Relaxed crystal structures

Ti4TaC5 (I4/m), relaxed in r2SCAN:
{"group": "I4/m", "cell": {"a": 6.889, "c": 4.36}, "sites": [["Ta", "2a", 0, 0, 0], ["Ti", "8h", 0.1986, 0.4009, 0], ["C", "2b", 0, 0, 0.5], ["C", "8h", 0.3015, 0.1, 0]]}

MgTa4C5 (I4/m), relaxed in r2SCAN:
{"group": "I4/m", "cell": {"a": 7.059, "c": 4.445}, "sites": [["Mg", "2a", 0, 0, 0], ["Ta", "8h", 0.2027, 0.396, 0], ["C", "2b", 0, 0, 0.5], ["C", "8h", 0.3049, 0.1006, 0]]}

MgTa2C3 (C2/m), relaxed in r2SCAN:
{"group": "C2/m", "cell": {"a": 5.484, "b": 9.487, "c": 5.5, "beta": 109.4}, "sites": [["Ta", "2a", 0, 0, 0], ["Ta", "2d", 0, 0.5, 0.5], ["Ta", "4g", 0, 0.3313, 0], ["Mg", "4h", 0, 0.1654, 0.5], ["C", "4i", 0.2644, 0, 0.7599], ["C", "8j", 0.2511, 0.1615, 0.2379]]}

LuTa2C3 (C2/m), relaxed in r2SCAN:
{"group": "C2/m", "cell": {"a": 5.58, "b": 9.665, "c": 5.615, "beta": 109.33}, "sites": [["Ta", "2a", 0, 0, 0], ["Ta", "2d", 0, 0.5, 0.5], ["Ta", "4g", 0, 0.3325, 0], ["Lu", "4h", 0, 0.1663, 0.5], ["C", "4i", 0.2655, 0, 0.7649], ["C", "8j", 0.2509, 0.1616, 0.2366]]}
